Relaxed structures: amorphous Si84B16 oxynitride with 48% N

A learned potential made each cell by melting and quenching, and DFT then relaxed it at 0 K.

A cell of the glass, with its volume free (B6N28O31Si32), relaxed in r2SCAN+rVV10:
97
Lattice="10.5652 0 0 0 10.5652 0 0 0 10.5652" pbc="T T T"
O 0.436 2.474 0.038
B 2.753 4.245 0.317
N 8.206 8.987 0.445
B 0.129 6.402 0.862
N 1.366 7.13 0.929
O 7.468 5.119 1.062
Si 1.746 0.064 1.22
N 10.516 10.406 1.247
O 8.704 2.558 1.463
O 2.159 4.281 1.541
O 10.33 5.257 1.499
B 2.417 7.88 1.71
O 2.342 9.217 1.814
N 6.566 7.177 1.926
N 2.237 1.406 1.974
B 6.715 5.743 2.039
Si 7.461 8.643 2.006
N 3.675 7.234 2.115
Si 0.825 4.386 2.452
Si 5.216 7.956 2.627
N 5.992 9.504 2.694
O 4.394 3.2 2.762
Si 9.885 10.118 2.798
Si 9.099 2.434 3.039
O 6.152 5.005 3.048
N 8.833 8.714 2.991
Si 3.252 2.037 3.071
N 0.103 3.054 3.244
O 9.055 0.835 3.307
O 4.227 0.873 3.638
O 1.106 5.454 3.613
Si 3.579 6.677 3.761
Si 5.064 4.119 3.926
O 0.211 9.59 4.09
Si 5.376 10.452 4.07
N 5.022 7.451 4.214
O 2.428 2.838 4.316
N 8.167 3.079 4.317
O 2.283 7.505 4.355
Si 9.556 8.564 4.543
N 3.848 5.178 4.564
O 6.646 0.674 4.749
Si 0.888 2.7 4.78
Si 1.108 6.5 4.832
O 10.201 7.153 5.015
Si 7.028 2.153 5.272
N 5.624 3.181 5.315
N 4.535 9.695 5.467
O 0.831 1.282 5.576
O 8.555 9.141 5.653
Si 8.838 3.607 5.843
Si 4.937 8.048 5.767
N 10.538 3.761 5.898
Si 3.428 5.51 6.204
N 1.719 5.777 6.227
O 8.043 5.013 6.309
O 3.625 1.592 6.398
O 4.03 6.991 6.622
O 6.32 8.059 6.564
Si 3.639 10.547 6.645
N 8.19 2.203 6.663
Si 4.733 2.789 6.776
Si 7.656 8.836 6.954
Si 0.89 0.658 7.084
Si 0.614 4.824 7.073
N 3.909 4.251 7.293
N 2.114 10.024 7.301
O 9.934 0.18 7.378
Si 8.307 5.969 7.595
O 8.397 7.601 7.69
Si 8.589 0.976 7.843
N 7.323 10.308 7.805
N 5.736 2.084 7.919
N 9.932 5.641 7.92
Si 5.815 0.487 8.13
O 1.231 1.802 8.195
N 4.418 10.154 8.222
O 1.447 4.253 8.302
Si 3.005 4.251 8.751
O 7.401 5.653 8.933
O 1.114 6.894 8.893
Si 2.861 9.777 8.917
B 10.433 6.438 8.961
O 9.963 8.988 9.538
N 8.894 1.113 9.636
O 3.076 8.294 9.601
Si 1.727 1.894 9.764
O 8.96 3.889 9.855
N 2.964 3.072 10
N 3.104 5.437 10.033
Si 2.289 6.939 10.01
N 2.12 0.229 10.084
Si 8.267 5.282 10.258
N 9.576 6.655 10.283
B 9.138 8.141 10.265
Si 9.398 10.235 10.496
Si 9.386 2.5 10.552

A cell of the glass, with its volume free (B6N30O32Si34), relaxed in r2SCAN+rVV10:
102
Lattice="11.1042 0 0 0 11.1042 0 0 0 11.1042" pbc="T T T"
O 8.89 4.344 0.325
B 1.633 5.012 0.288
O 2.298 3.822 0.414
Si 3.376 0.823 0.483
Si 1.503 2.382 0.461
O 11.004 2.561 0.47
O 1.883 8.695 0.493
Si 10.487 4.148 0.618
Si 3.117 7.377 0.633
N 8.182 9.221 0.702
O 2.168 6.126 0.875
N 3.751 10.391 1.043
Si 7.14 10.382 1.534
N 2.441 1.623 1.702
B 2.769 9.458 1.663
B 4.646 9.463 1.708
O 9.705 7.135 1.833
Si 9.325 8.682 1.809
O 10.734 9.558 1.761
N 3.761 8.289 1.913
N 10.91 4.726 2.1
O 7.962 0.484 2.203
N 5.85 9.701 2.469
Si 9.743 5.713 2.636
N 2.119 10.077 2.999
Si 1.935 0.944 3.101
Si 0.34 10.123 3.096
O 0.336 0.668 3.218
O 8.641 9.176 3.222
Si 7.987 1.111 3.716
N 8.564 5.537 3.741
N 8.645 2.591 3.815
B 5.646 9.676 3.92
Si 8.02 4.039 4.097
O 6.426 0.904 4.178
B 9.31 9.836 4.22
O 2.662 1.639 4.344
N 10.715 9.412 4.459
Si 2.914 9.706 4.625
N 4.472 10.366 4.618
O 6.489 4.026 4.658
N 8.854 11.081 4.744
O 6.535 9.151 4.809
O 2.835 8.123 4.988
Si 5.485 0.487 5.426
Si 3.312 2.599 5.489
O 1.78 10.336 5.639
N 3.958 4.268 5.658
N 4.828 1.962 5.923
Si 5.504 3.614 5.858
O 1.847 5.85 5.9
Si 0.329 9.58 6.016
N 10.642 1.937 6.097
B 6.805 9.485 6.131
Si 9.565 0.624 6.154
Si 2.185 7.38 6.284
N 2.05 3.049 6.498
O 8.831 4.142 6.633
Si 2.611 4.639 6.676
N 6.433 10.783 6.664
N 0.714 8.115 6.792
O 7.49 8.554 6.83
N 10.291 10.405 6.985
Si 0.819 2.187 7.168
Si 9.63 2.838 7.201
O 6.266 4.018 7.213
N 8.507 1.477 7.267
O 3.221 7.422 7.549
Si 7.664 4.66 7.651
O 1.439 0.846 7.827
O 7.775 6.235 7.815
Si 7.318 0.466 7.968
O 10.873 5.818 8.031
N 11.035 3.231 8.234
Si 11.024 7.403 8.154
Si 7.917 7.792 8.182
N 2.41 5.034 8.413
O 5.149 6.01 8.501
N 9.573 8.196 8.536
Si 9.841 9.923 8.589
Si 3.547 6.348 8.75
O 6.26 1.253 8.912
Si 0.641 4.705 8.873
N 8.227 10.427 8.974
O 8.044 3.959 9.053
Si 1.508 0.176 9.268
O 0.974 7.626 9.433
O 2.499 9.946 9.36
N 6.832 8.075 9.551
N 0.093 10.25 9.645
Si 5.766 6.69 9.88
Si 1.297 9.064 10.062
N 4.051 7.043 10.336
Si 7.423 9.587 10.294
N 2.081 1.198 10.455
Si 6.132 1.341 10.532
N 0.423 4.964 10.541
Si 7.54 4.124 10.589
O 6.563 5.465 10.67
O 4.637 1.643 11.043
O 6.91 2.696 11.026
N 6.524 10.865 11.084

A cell of the glass, with its volume free (B7N29O31Si32), relaxed in r2SCAN+rVV10:
99
Lattice="10.5772 0 0 0 10.5772 0 0 0 10.5772" pbc="T T T"
O 4.705 4.844 0.313
O 7.439 8.37 0.318
N 1.536 2.421 0.478
Si 1.516 4.141 0.469
N 2.084 10.415 0.455
Si 6.27 1.117 0.821
N 7.966 1.056 1.094
Si 0.017 2.245 1.181
O 7.251 3.966 1.538
N 5.726 10.225 1.501
N 0.103 4.004 1.641
Si 8.835 4.553 1.652
Si 4.003 5.394 1.681
Si 6.862 8.988 1.669
N 2.442 4.753 1.778
O 3.75 7.016 1.841
B 8.818 0.244 1.937
N 10.27 0.68 1.906
Si 1.171 10.294 1.94
N 5.399 1.978 2.092
O 8.786 6.107 2.219
O 0.877 8.706 2.182
O 5.991 7.817 2.359
N 8.212 9.629 2.545
Si 6.082 3.502 2.571
O 4.988 4.715 2.796
Si 5.237 0.401 3.026
Si 1.198 4.69 2.965
Si 4.502 7.952 2.982
O 9.105 3.758 3.198
O 1.907 0.271 3.319
N 0.573 6.17 3.51
N 4.18 9.601 3.51
Si 0.734 7.896 3.603
Si 9.418 6.381 3.704
N 6.764 3.236 4.126
Si 8.359 8.984 4.122
N 9.717 8.005 4.195
O 1.548 3.852 4.348
O 4.133 7.067 4.297
O 7.145 7.882 4.4
Si 2.723 9.906 4.4
Si 8.248 3.909 4.535
N 5.833 0.906 4.638
O 1.876 8.514 4.573
B 5.942 2.352 4.899
N 8.386 5.598 4.858
O 8.175 10.24 5.112
Si 7.142 6.603 5.425
O 8.969 3.254 5.812
Si 4.158 6.467 5.774
Si 6.793 0.098 5.88
O 5.219 2.905 5.896
Si 2.026 3.915 5.924
O 2.858 10.54 5.884
N 5.736 5.748 5.966
N 3.391 4.946 6.169
O 6.101 9.278 6.362
O 2.375 2.424 6.464
Si 4.983 4.317 6.631
N 7.688 7.406 6.814
O 3.908 7.686 6.837
N 0.732 4.379 7.029
Si 2.876 1.019 7.119
Si 9.706 3.653 7.205
O 10.407 7.185 7.214
B 6.692 8.392 7.23
N 7.383 0.917 7.275
N 9.987 9.963 7.275
O 4.417 1.267 7.619
Si 8.942 6.575 7.589
Si 9.135 0.701 7.746
O 9.897 2.168 7.796
N 8.841 4.917 8.081
Si 10.3 8.607 8.069
N 5.212 3.881 8.318
B 1.158 4.685 8.321
Si 4.437 7.865 8.379
N 6.111 8.308 8.544
N 2.105 0.542 8.611
B 7.172 0.9 8.753
Si 4.898 2.232 8.839
O 4.361 6.373 8.967
O 8.857 7.608 8.98
O 0.848 8.599 9.234
O 3.466 8.829 9.198
N 8.445 0.541 9.314
B 8.247 5.061 9.471
Si 5.352 5.2 9.454
Si 2.084 9.611 9.494
N 1.483 4.865 9.554
N 6.964 5.834 9.557
Si 7.255 7.531 9.572
N 6.157 1.433 9.661
O 3.733 2.235 9.963
Si 2.397 1.332 10.155
B 8.697 1.318 10.456
O 9.604 2.32 10.476
O 8.964 4.782 10.549

A cell of the glass, with its volume free (B6N28O31Si32), relaxed in r2SCAN+rVV10:
97
Lattice="10.5193 0 0 0 10.5193 0 0 0 10.5193" pbc="T T T"
O 2.78 1.206 0.103
N 2.628 8.588 0.458
B 5.479 2.807 0.616
N 2.216 3.582 0.687
O 6.948 3.015 0.788
B 2.339 2.151 0.924
Si 7.475 4.557 0.876
Si 1.568 7.302 1.096
Si 4.242 8.693 1.092
N 7.124 0.086 1.296
O 9.022 4.573 1.338
N 4.75 7.124 1.367
Si 5.415 0.673 1.466
N 2.485 6.09 1.905
N 4.852 2.196 1.964
O 1.933 1.595 2.111
O 6.581 5.163 2.066
Si 2.004 4.452 2.197
N 9.53 1.896 2.302
B 3.826 6.415 2.289
O 0.487 7.749 2.253
Si 6.005 6.601 2.423
O 7.333 7.566 2.401
N 4.678 9.836 2.408
Si 8.269 0.724 2.473
Si 9.413 3.638 2.596
Si 0.627 2.045 2.906
N 0.559 3.781 2.907
O 3.195 3.973 3.184
N 9.036 9.937 3.335
O 7.184 1.438 3.47
Si 4.273 2.836 3.483
N 4.641 6.216 3.486
Si 8.065 8.481 3.556
O 8.303 3.802 3.796
Si 0.286 7.456 3.881
Si 5.167 9.461 4.068
O 5.604 3.411 4.24
O 9.18 7.517 4.23
N 0.899 1.117 4.312
Si 7.108 2.814 4.317
O 6.661 8.856 4.312
N 1.099 6.217 4.509
Si 10.289 10.314 4.54
N 0.883 8.956 4.66
N 3.445 1.904 4.77
N 3.915 8.407 4.82
B 2.198 1.196 4.923
O 5.313 0.176 5.107
Si 4.342 6.669 5.087
Si 2.443 9.088 5.218
O 5.855 6.577 5.699
O 9.544 0.166 5.928
O 7.291 2.453 5.877
N 2.619 0.096 6.023
Si 4.297 0.988 6.042
Si 1.531 5.684 5.977
O 1.225 4.088 6.209
N 3.273 6.022 6.24
O 7.745 4.923 6.783
Si 6.518 5.983 7.016
Si 7.901 3.317 7.116
Si 9.98 1.079 7.226
N 9.49 2.756 7.228
N 1.119 1.566 7.264
B 2.047 0.512 7.413
Si 0.617 3.22 7.421
N 1.208 6.44 7.536
N 4.798 1.202 7.634
O 5.422 5.167 7.919
Si 2.914 6.433 7.888
O 6.977 7.226 7.941
O 3.365 7.92 8.388
N 6.878 2.955 8.468
N 9.671 0.195 8.593
N 2.678 10.504 8.57
B 8.413 0.043 8.722
Si 6.122 1.425 8.697
O 3.172 2.845 8.737
O 9.315 6.83 8.796
O 0.882 3.923 8.858
Si 0.363 7.058 8.862
O 0.855 8.619 8.921
N 7.08 10.503 8.954
Si 3.635 1.345 9.212
Si 6.058 4.346 9.173
O 3.077 5.416 9.151
Si 7.802 6.909 9.306
Si 2.407 8.979 9.261
Si 2.372 4.007 9.555
N 7.234 5.407 9.928
N 5.229 1.453 10.216
O 7.672 8.213 10.287
O 5.014 3.94 10.367
O 0.805 6.57 10.378
Si 6.857 9.598 10.426
O 5.231 9.332 10.458

A cell of the glass, with its volume free (B6N30O32Si34), relaxed in r2SCAN+rVV10:
102
Lattice="10.8619 0 0 0 10.8619 0 0 0 10.8619" pbc="T T T"
Si 1.75 8.191 0.09
Si 4.545 9.743 0.059
N 9.007 8.696 0.158
N 3.107 4.056 0.433
O 9.872 3.16 0.502
N 2.99 9.22 0.617
Si 9.668 1.585 0.768
O 7.115 10.564 0.818
O 0.493 7.62 0.945
N 0.307 0.721 0.976
Si 9.811 7.824 1.394
O 8.918 6.494 1.79
N 4.961 10.013 1.759
Si 3.236 3.589 1.973
O 8.838 1.472 2.142
Si 3.331 9.734 2.174
Si 6.444 10.688 2.272
Si 1.278 1.13 2.356
O 6.217 1.5 2.515
O 2.163 2.571 2.491
O 2.432 0.088 2.762
O 4.417 4.149 2.873
O 10.106 8.391 2.918
N 7.171 4.787 3.144
O 2.945 8.474 3.055
Si 8.169 6.097 3.201
O 7.588 10.012 3.281
O 0.178 1.278 3.536
Si 9.562 1.95 3.492
O 9.675 3.566 3.583
Si 5.892 3.999 3.607
B 5.774 1.494 3.8
N 7.276 7.393 3.913
O 5.473 0.196 4.156
O 9.71 6.031 4.291
Si 10.461 7.674 4.337
Si 7.774 8.944 4.507
N 5.685 2.657 4.626
Si 2.955 8.257 4.635
O 8.627 1.443 4.701
O 4.325 7.314 4.746
N 1.317 7.556 4.795
Si 10.128 4.21 5.02
Si 5.93 7.345 5.025
N 9.35 8.691 5.303
N 0.709 3.668 5.476
N 3.432 9.699 5.523
Si 5.094 10.25 5.55
N 6.315 9.005 5.56
O 6.197 5.893 5.752
B 1.338 6.804 6.038
B 1.618 2.828 6.083
Si 8.563 2.039 6.203
N 8.935 3.752 6.221
N 1.584 1.283 6.263
Si 5.578 2.323 6.354
O 2.562 6.262 6.395
Si 2.994 0.289 6.518
N 4.64 0.854 6.47
O 2.803 3.327 6.601
O 7.069 1.849 6.803
N 0.141 7.004 6.777
Si 10.142 8.568 6.825
N 0.526 9.681 7.106
Si 0.343 0.555 7.227
N 9.532 1.029 7.165
N 5.193 3.782 7.194
Si 6.01 5.297 7.261
Si 3.342 6.518 7.803
Si 3.641 3.638 7.93
Si 8.882 4.296 7.882
B 10.139 6.633 7.853
O 7.42 5.022 7.986
N 5.103 6.635 7.984
O 2.791 10.499 8.019
N 9.362 7.815 8.178
O 2.632 7.916 8.241
O 9.957 5.416 8.337
Si 1.745 9.278 8.285
N 3.14 5.091 8.729
Si 9.614 1.469 8.848
N 0.378 0.903 8.925
N 9.325 3.128 8.997
N 3.57 2.46 9.121
O 7.674 9.606 9.18
Si 8.349 8.135 9.484
Si 5.626 7.073 9.603
O 7.232 6.993 9.731
B 3.688 1.204 9.846
N 0.841 3.611 9.825
N 1.117 9.382 9.854
O 4.655 0.239 9.985
O 5.187 8.567 10.026
B 10.375 3.455 10.072
Si 2.215 2.871 10.199
Si 1.098 0.242 10.34
N 8.943 0.818 10.289
Si 3.394 5.481 10.38
O 4.931 5.999 10.625
O 2.432 6.746 10.629
Si 8.214 10.211 10.606
N 2.505 1.187 10.717

A cell of the glass, with its volume free (B6N28O31Si32), relaxed in r2SCAN+rVV10:
97
Lattice="10.4407 0 0 0 10.4407 0 0 0 10.4407" pbc="T T T"
N 1.623 0.433 0.03
N 8.158 3.446 0.144
N 4.351 5.065 0.147
Si 7.255 7.402 0.109
O 2.09 6.516 0.462
Si 5.013 9.651 0.504
B 5.366 4.122 0.559
O 8.635 7.985 0.701
O 3.495 9.021 0.695
Si 9.765 3.771 0.762
O 0.732 8.599 0.943
N 10.417 2.214 1.088
Si 2.023 9.598 1.072
Si 3.113 5.56 1.28
O 6.469 6.723 1.345
O 9.187 10.384 1.376
Si 9.691 8.859 1.522
N 6.163 4.367 1.742
Si 7.638 3.55 1.826
N 2.452 4.203 2
N 5.581 10.19 2.029
Si 9.329 1.344 2.176
B 6.176 5.732 2.218
O 3.695 6.729 2.234
N 9.163 4.317 2.316
N 7.684 1.941 2.432
B 2.327 3.138 2.703
O 1.982 10.021 2.651
Si 6.256 1.126 2.925
O 9.725 8.573 3.123
O 7.14 8.361 3.152
O 5.117 2.211 3.345
O 5.779 5.951 3.51
Si 5.867 9.27 3.495
N 10.158 1.18 3.649
N 2.405 2.045 3.562
Si 9.752 5.275 3.644
Si 1.397 0.62 3.716
Si 4.352 6.718 3.683
O 0.746 6.159 3.776
O 8.569 6.367 3.835
Si 8.466 7.957 3.926
O 6.489 0.162 4.252
N 4.676 8.328 4.251
Si 3.912 2.162 4.446
N 3.314 5.794 4.695
O 9.689 4.387 5.015
Si 1.796 6.498 5.081
N 1.05 0.003 5.309
O 4.06 0.796 5.325
Si 10.118 1.038 5.351
O 3.816 3.455 5.368
O 8.366 8.556 5.431
N 2.428 8.065 5.841
O 6.042 4.221 5.947
Si 4.475 4.98 5.867
Si 4.199 8.062 5.902
O 0.914 5.898 6.297
O 4.911 6.601 6.26
Si 9.884 5.188 6.417
N 9.497 1.863 6.551
Si 1.76 9.497 6.597
O 8.765 6.342 6.652
Si 4.258 0.466 6.927
Si 8.202 7.829 6.874
O 1.505 3.121 7.146
N 4.803 9.235 7.073
Si 5.805 3.355 7.307
N 2.669 0.308 7.508
O 6.778 7.684 7.54
N 5.182 1.749 7.651
Si 10.365 2.719 7.692
N 4.309 4.385 7.672
N 9.672 4.336 7.864
O 9.052 8.662 7.944
Si 2.664 3.677 8.113
N 0.901 9.242 8.084
O 7.114 3.475 8.283
Si 5.509 8.248 8.338
B 10.309 8.266 8.349
Si 1.465 0.31 8.744
N 2.312 5.211 8.741
O 4.405 7.086 8.706
N 0.017 6.947 8.868
N 0.368 1.699 9.003
Si 3.97 5.576 8.988
Si 9.306 5.597 9.065
O 3.157 2.566 9.231
Si 4.675 1.937 9.324
O 7.825 6.208 9.519
B 7.105 3.251 9.652
Si 1.169 5.993 9.705
O 4.708 0.476 9.969
N 6.089 8.621 9.959
N 5.73 2.984 10.165
N 10.382 4.986 10.296
B 0.605 1.5 10.415
